Relaxed structures: P-3m1 Ta2C(01-11) on I4/mmm Bi2O2Te(103)

6 cells of Ta2C(01-11) on 3 of Bi2O2Te(103), with [2-1-10] along [3-1-1]; the film is strained by +3.8% and −4.2% in the plane and −0.1% along its normal. The learned potential PET-MAD placed the film on the substrate, for up to three pairs of terminations. DFT then relaxed up to 6 Å on each side of the interface, with the rest of the substrate held and the rest of the film rigid, and the same atoms of each slab alone.

The interface (48 Bi, 30 C, 48 O, 60 Ta and 24 Te atoms), relaxed in r2SCAN+rVV10:
210
Lattice="1.9898 8.714 0 -11.939 0 0 0 0 48" pbc="T T F"
O -9.961 6.606 7.159
O -5.982 6.606 7.159
O -2.002 6.606 7.159
Bi -9.959 4.42 7.676
Bi -5.979 4.42 7.676
Bi -2 4.42 7.676
Te -7.966 1.726 7.78
Te -3.987 1.726 7.78
Te -0.007 1.726 7.78
Bi -7.992 7.449 7.934
Bi -4.012 7.449 7.934
Bi -0.033 7.449 7.934
O -7.969 5.284 8.463
O -3.989 5.284 8.463
O -0.009 5.284 8.463
O -9.953 4.036 9.875
O -5.973 4.036 9.875
O -1.994 4.036 9.875
Bi -9.947 1.733 10.321
Bi -5.967 1.733 10.321
Bi -1.987 1.733 10.321
Te -9.941 7.667 10.562
Te -5.962 7.667 10.562
Te -1.982 7.667 10.562
Bi -7.962 4.835 10.815
Bi -3.982 4.835 10.815
Bi -0.003 4.835 10.815
O -7.958 2.665 11.323
O -3.978 2.665 11.323
O 0.002 2.665 11.323
O -9.949 1.242 12.744
O -5.97 1.242 12.744
O -1.99 1.242 12.744
Bi -7.959 7.698 13.352
Bi -3.98 7.698 13.352
Bi 0 7.698 13.352
Te -9.949 4.917 13.469
Te -5.97 4.917 13.469
Te -1.99 4.917 13.469
Bi -7.959 2.137 13.586
Bi -3.98 2.137 13.586
Bi 0 2.137 13.586
O -9.949 8.593 14.194
O -5.969 8.593 14.194
O -1.99 8.593 14.194
O -7.959 7.23 15.643
O -3.98 7.23 15.643
O 0 7.23 15.643
Bi -7.959 4.971 16.251
Bi -3.98 4.971 16.251
Bi 0 4.971 16.251
Te -9.949 2.191 16.368
Te -5.97 2.191 16.368
Te -1.99 2.191 16.368
Bi -9.949 8.125 16.485
Bi -5.969 8.125 16.485
Bi -1.99 8.125 16.485
O -9.949 5.867 17.093
O -5.969 5.867 17.093
O -1.99 5.867 17.093
O -7.959 4.503 18.542
O -3.98 4.503 18.542
O 0 4.503 18.542
Bi -7.959 2.245 19.15
Bi -3.98 2.245 19.15
Bi 0 2.245 19.15
Te -7.959 8.179 19.267
Te -3.98 8.179 19.267
Te 0 8.179 19.267
Bi -9.949 5.399 19.384
Bi -5.97 5.399 19.384
Bi -1.99 5.399 19.384
O -9.949 3.14 19.992
O -5.97 3.14 19.992
O -1.99 3.14 19.992
O -7.959 1.777 21.441
O -3.98 1.777 21.441
O 0 1.777 21.441
Bi -9.949 8.233 22.049
Bi -5.969 8.233 22.049
Bi -1.99 8.233 22.049
Te -7.959 5.453 22.166
Te -3.98 5.453 22.166
Te 0 5.453 22.166
Bi -9.949 2.672 22.283
Bi -5.97 2.672 22.283
Bi -1.99 2.672 22.283
O -9.949 0.414 22.891
O -5.97 0.414 22.891
O -1.99 0.414 22.891
O -5.994 7.84 24.329
O -1.967 7.834 24.329
O -9.95 7.883 24.31
Bi -9.985 5.566 24.933
Te -3.997 2.632 25.031
Bi -5.961 5.624 24.967
Bi -1.943 5.595 24.962
Bi -9.913 0.041 25.087
Bi -5.928 0.202 25.139
Te -7.918 2.606 25.132
Bi -0.027 8.655 25.137
Te 0.028 2.788 25.324
O 0.031 6.468 25.641
O -7.996 6.592 25.637
O -3.994 6.476 25.787
O -9.401 4.866 26.983
O -2.301 4.949 27.045
O -6.075 5.492 27.136
Bi -1.396 3.213 27.91
Bi -7.924 6.171 27.947
Bi -4.008 5.983 27.953
Bi -9.388 3.076 28.206
Te -2.028 8.217 28.269
Bi -5.576 2.002 28.706
Te -5.959 8.703 28.688
Bi 0.431 5.548 28.854
O -7.687 4.24 29.021
Te -0.611 0.015 29.15
O -5.231 4.237 30.21
O -0.331 2.845 30.362
Ta -7.093 4.562 30.994
Ta -0.562 7.527 31.022
Ta -7.779 1.649 31.173
Ta -1.8 1.699 31.237
C -8.238 6.361 31.231
Ta -6.436 7.501 31.217
C -3.632 0.613 31.309
C -8.911 3.456 31.336
Ta -1.126 4.595 31.256
C -2.325 6.397 31.275
C -9.587 0.587 31.368
C -2.887 3.488 31.374
Ta -10.726 2.378 31.548
Ta -4.751 2.441 31.469
Ta -10.021 5.273 31.547
Ta -4.108 5.279 31.533
Ta -3.43 8.195 31.497
Ta -9.349 8.152 31.557
Ta -3.416 0.518 33.525
Ta -2.075 6.349 33.544
Ta -9.377 0.509 33.574
Ta -8.692 3.441 33.555
Ta -2.748 3.438 33.578
Ta -8.039 6.316 33.556
C -10.555 2.345 33.693
C -4.617 2.347 33.665
C -9.91 5.248 33.682
C -3.939 5.26 33.69
C -9.255 8.152 33.697
C -3.291 8.163 33.658
Ta -6.475 1.268 33.826
Ta -0.509 1.267 33.842
Ta -5.818 4.171 33.829
Ta 0.807 7.075 33.823
Ta 0.165 4.173 33.855
Ta -5.144 7.077 33.854
Ta -10.393 2.291 35.869
Ta -4.423 2.291 35.869
Ta -9.729 5.196 35.869
Ta -3.76 5.196 35.869
Ta -9.066 8.101 35.869
Ta -3.097 8.101 35.869
C -6.291 1.222 36.043
C -0.321 1.222 36.043
C -5.627 4.127 36.043
C 0.342 4.127 36.043
C -4.964 7.032 36.043
C 1.006 7.032 36.043
Ta -8.158 0.154 36.216
Ta -2.189 0.154 36.216
Ta -7.495 3.058 36.216
Ta -1.526 3.058 36.216
Ta -6.832 5.963 36.216
Ta -0.862 5.963 36.216
Ta -6.057 1.184 38.242
Ta -0.087 1.184 38.242
Ta -5.393 4.089 38.242
Ta 0.576 4.089 38.242
Ta -4.73 6.994 38.242
Ta 1.239 6.994 38.242
C -7.931 0.085 38.415
C -1.961 0.085 38.415
C -7.267 2.989 38.415
C -1.298 2.989 38.415
C -6.604 5.894 38.415
C -0.635 5.894 38.415
Ta -9.133 1.895 38.503
Ta -3.164 1.895 38.503
Ta -8.47 4.799 38.503
Ta -2.5 4.799 38.503
Ta -7.807 7.704 38.503
Ta -1.837 7.704 38.503
Ta -7.832 0.045 40.539
Ta -1.863 0.045 40.539
Ta -7.169 2.95 40.539
Ta -1.199 2.95 40.539
Ta -6.506 5.854 40.539
Ta -0.536 5.854 40.539
Ta -10.778 0.713 40.761
Ta -4.808 0.713 40.761
C -8.984 1.831 40.836
C -3.014 1.831 40.836
Ta -10.115 3.618 40.761
Ta -4.145 3.618 40.761
C -8.32 4.736 40.836
C -2.351 4.736 40.836
Ta -9.451 6.522 40.761
Ta -3.482 6.522 40.761
C -7.657 7.64 40.836
C -1.688 7.64 40.836

The strained slab of P-3m1 Ta2C(01-11) alone (30 C and 60 Ta atoms), relaxed in r2SCAN+rVV10:
90
Lattice="1.9898 8.714 0 -11.939 0 0 0 0 23.04" pbc="T T F"
C -9.492 0.629 6.68
C -3.523 0.629 6.68
C -8.829 3.534 6.68
C -2.859 3.534 6.68
C -8.166 6.439 6.68
C -2.196 6.439 6.68
Ta -7.677 1.736 6.777
Ta -1.707 1.736 6.777
Ta -7.013 4.64 6.777
Ta -1.044 4.64 6.777
Ta -6.35 7.545 6.777
Ta -0.381 7.545 6.777
Ta -10.624 2.42 7.006
Ta -4.655 2.42 7.006
Ta -9.961 5.325 7.006
Ta -3.992 5.325 7.006
Ta -9.298 8.23 7.006
Ta -3.328 8.23 7.006
Ta -9.322 0.563 9.028
Ta -3.352 0.563 9.028
Ta -8.659 3.468 9.028
Ta -2.689 3.468 9.028
Ta -7.995 6.373 9.028
Ta -2.026 6.373 9.028
C -10.517 2.385 9.159
C -4.547 2.385 9.159
C -9.853 5.29 9.159
C -3.884 5.29 9.159
C -9.19 8.194 9.159
C -3.22 8.194 9.159
Ta -6.414 1.298 9.327
Ta -0.444 1.298 9.327
Ta -5.75 4.203 9.327
Ta 0.219 4.203 9.327
Ta -5.087 7.107 9.327
Ta 0.882 7.107 9.327
Ta -10.324 2.328 11.347
Ta -4.354 2.328 11.347
Ta -9.661 5.232 11.347
Ta -3.691 5.232 11.347
Ta -8.997 8.137 11.347
Ta -3.028 8.137 11.347
C -6.222 1.259 11.521
C -0.252 1.259 11.521
C -5.558 4.163 11.521
C 0.411 4.163 11.521
C -4.895 7.068 11.521
C 1.074 7.068 11.521
Ta -8.089 0.19 11.695
Ta -2.12 0.19 11.695
Ta -7.426 3.095 11.695
Ta -1.457 3.095 11.695
Ta -6.763 6 11.695
Ta -0.793 6 11.695
Ta -5.988 1.221 13.721
Ta -0.018 1.221 13.721
Ta -5.324 4.125 13.721
Ta 0.645 4.125 13.721
Ta -4.661 7.03 13.721
Ta 1.308 7.03 13.721
C -7.862 0.121 13.893
C -1.892 0.121 13.893
C -7.199 3.026 13.893
C -1.229 3.026 13.893
C -6.535 5.93 13.893
C -0.566 5.93 13.893
Ta -9.064 1.931 13.981
Ta -3.095 1.931 13.981
Ta -8.401 4.836 13.981
Ta -2.432 4.836 13.981
Ta -7.738 7.74 13.981
Ta -1.768 7.74 13.981
Ta -7.763 0.081 16.018
Ta -1.794 0.081 16.018
Ta -7.1 2.986 16.018
Ta -1.13 2.986 16.018
Ta -6.437 5.891 16.018
Ta -0.467 5.891 16.018
Ta -10.709 0.749 16.239
Ta -4.739 0.749 16.239
Ta -10.046 3.654 16.239
Ta -4.076 3.654 16.239
Ta -9.382 6.559 16.239
Ta -3.413 6.559 16.239
C -8.915 1.867 16.314
C -2.945 1.867 16.314
C -8.252 4.772 16.314
C -2.282 4.772 16.314
C -7.588 7.677 16.314
C -1.619 7.677 16.314
